Relaxed structures: Pm-3m LuPd(111) on Fm-3m Co(111)

1 cell of LuPd(111) on 4 of Co(111), with [01-1] along [10-1]; the film is strained by +3.1% and +3.1% in the plane and −2.7% along its normal. The learned potential PET-MAD placed the film on the substrate, for up to three pairs of terminations. DFT then relaxed up to 6 Å on each side of the interface, with the rest of the substrate held and the rest of the film rigid, and the same atoms of each slab alone.

The interface (24 Co, 6 Lu and 6 Pd atoms), relaxed in r2SCAN+rVV10:
36
Lattice="4.953 0 0 -2.4765 4.2894 0 0 0 35.84" pbc="T T F"
Co 1.238 0.715 6.838
Co 3.715 0.715 6.838
Co 0 2.86 6.838
Co 2.477 2.86 6.838
Co 0 1.43 8.86
Co 2.477 1.43 8.86
Co -1.238 3.575 8.86
Co 1.238 3.575 8.86
Co 0 0 10.882
Co 2.477 0 10.882
Co -1.238 2.145 10.882
Co 1.238 2.145 10.882
Co 1.236 0.713 12.893
Co 3.717 0.714 12.892
Co 0 2.86 12.924
Co 2.477 2.863 12.893
Co 0 1.407 14.939
Co 2.478 1.43 14.874
Co -1.254 3.585 14.938
Co 1.258 3.587 14.938
Co 2.478 0.025 16.849
Co 1.261 2.133 16.843
Co 3.696 2.134 16.849
Co 0 0.002 17.308
Pd 0.013 2.858 18.935
Lu 2.486 1.433 19.336
Pd -0.005 0.014 20.423
Lu 0.003 2.872 21.482
Pd 2.488 1.439 22.3
Lu -0.007 0.02 23.284
Pd -0.012 2.884 24.263
Lu 2.464 1.455 25.189
Pd 4.939 0.019 26.253
Lu -0.014 2.877 27.078
Pd 2.463 1.445 28.001
Lu 4.936 0.015 28.96

The strained slab of Pm-3m LuPd(111) alone (6 Lu and 6 Pd atoms), relaxed in r2SCAN+rVV10:
12
Lattice="4.953 0 0 -2.4765 4.2894 0 0 0 24" pbc="T T F"
Pd 0.001 2.881 6.982
Lu 2.475 1.453 7.529
Pd -0.011 0.028 8.547
Lu -0.005 2.885 9.534
Pd 2.47 1.456 10.353
Lu -0.012 0.031 11.357
Pd -0.002 2.886 12.341
Lu 2.474 1.456 13.268
Pd -0.004 0.021 14.331
Lu -0.003 2.879 15.156
Pd 2.473 1.447 16.079
Lu -0.007 0.017 17.039

The interface (24 Co, 6 Lu and 6 Pd atoms), relaxed in r2SCAN+rVV10:
36
Lattice="4.953 0 0 -2.4765 4.2894 0 0 0 35.84" pbc="T T F"
Co 1.238 0.715 6.941
Co 3.715 0.715 6.941
Co 0 2.86 6.941
Co 2.477 2.86 6.941
Co 0 1.43 8.963
Co 2.477 1.43 8.963
Co -1.238 3.575 8.963
Co 1.238 3.575 8.963
Co 0 0 10.985
Co 2.477 0 10.985
Co -1.238 2.145 10.985
Co 1.238 2.145 10.985
Co 1.239 0.714 13.011
Co 3.715 0.713 12.998
Co 0.001 2.859 12.998
Co 2.476 2.859 13
Co -0.014 1.437 15.009
Co 2.494 1.438 15.012
Co -1.237 3.554 15.012
Co 1.239 3.573 15.018
Co 0.024 0.01 16.964
Co 2.457 0.01 16.964
Co 1.241 2.118 16.964
Co -1.232 2.139 17.283
Lu 1.246 3.569 19.123
Pd 1.255 0.707 19.301
Lu 3.709 2.143 20.59
Pd 1.181 3.589 21.823
Lu 1.215 0.718 22.474
Pd 3.706 2.14 23.416
Lu 1.192 3.592 24.479
Pd 1.184 0.732 25.52
Lu 3.663 2.163 26.325
Pd 1.188 3.594 27.314
Lu 1.188 0.732 28.358
Pd 3.665 2.161 28.911

The strained slab of Pm-3m LuPd(111) alone (6 Lu and 6 Pd atoms), relaxed in r2SCAN+rVV10:
12
Lattice="4.953 0 0 -2.4765 4.2894 0 0 0 24" pbc="T T F"
Lu 1.203 3.585 6.988
Pd 1.203 0.725 7.93
Lu 3.685 2.153 8.817
Pd 1.196 3.59 9.681
Lu 1.223 0.716 10.712
Pd -1.227 2.132 11.596
Lu 1.218 3.579 12.6
Pd 1.21 0.719 13.64
Lu 3.689 2.15 14.445
Pd 1.214 3.581 15.434
Lu 1.214 0.719 16.479
Pd 3.691 2.148 17.031
